Relaxed point defects in AgI2K2HF2 (C2221)

Each is one defect in a periodic cell, named by the atoms that it adds and removes. Nearby atoms may have rearranged, and its site needn't be the most stable one. Unless it was free, the lattice is the bulk crystal's, which may come from another functional.

One K vacancy (Ag8F16H8I16K15, charge -1), relaxed in r2SCAN+rVV10:
63
Lattice="11.8397 0 0 2.9599 -10.9259 5.9197 -2.9599 -10.9259 -5.9197" pbc="T T T"
Ag -1.492 -10.927 -5.901
Ag 4.552 -10.918 -5.897
I 5.977 -12.856 -4.458
I 2.962 -9.063 -4.457
I 8.88 -9.015 -4.453
I -0.05 -12.851 -4.433
Ag 1.38 -10.922 -2.988
Ag 7.418 -10.93 -2.983
F 0.863 -5.443 -2.382
F 3.75 -16.393 -2.284
F 6.741 -5.461 -2.335
F 9.781 -16.32 -2.064
H -0.036 -5.426 -1.62
K -0.034 -18.036 -1.535
K 5.969 -18.039 -1.509
H 2.951 -16.398 -1.477
I 2.973 -12.768 -1.501
I 8.891 -12.831 -1.527
I 0 -9.035 -1.456
I 5.936 -9.034 -1.505
K 2.916 -7.108 -1.465
H 5.934 -5.47 -1.5
K 2.987 -3.794 -1.521
K 8.839 -3.798 -1.522
H 8.924 -16.358 -1.354
K 0.049 -14.726 -1.45
K 5.903 -14.723 -1.445
K 8.922 -7.111 -1.438
F 10.944 -5.385 -0.911
F 5.135 -5.476 -0.693
F 2.142 -16.396 -0.645
F 8.023 -16.378 -0.594
Ag 4.434 -10.882 0.023
Ag 10.322 -10.922 -0.036
F 2.39 -5.378 0.572
F 7.993 -5.444 0.617
F 5.104 -16.376 0.664
F 11.012 -16.377 0.682
H 3.099 -5.407 1.432
K 2.968 -18.036 1.482
K 8.87 -18.036 1.461
H 5.922 -16.37 1.473
H 11.842 -16.381 1.474
K 2.956 -14.727 1.467
K 8.892 -14.727 1.474
I 5.924 -12.789 1.47
I 11.84 -12.779 1.47
I 2.927 -9.022 1.458
I 8.909 -9.032 1.487
K 5.923 -7.121 1.471
H 8.75 -5.423 1.518
K 11.841 -4.468 1.475
K 5.924 -3.802 1.469
F 6.739 -16.37 2.28
F 12.673 -16.373 2.265
F 3.859 -5.432 2.329
F 9.457 -5.382 2.379
Ag 7.411 -10.884 2.928
Ag 1.53 -10.926 2.989
I 11.842 -9.04 4.402
I 2.955 -12.838 4.49
I 8.881 -12.756 4.46
I 5.914 -9.035 4.459
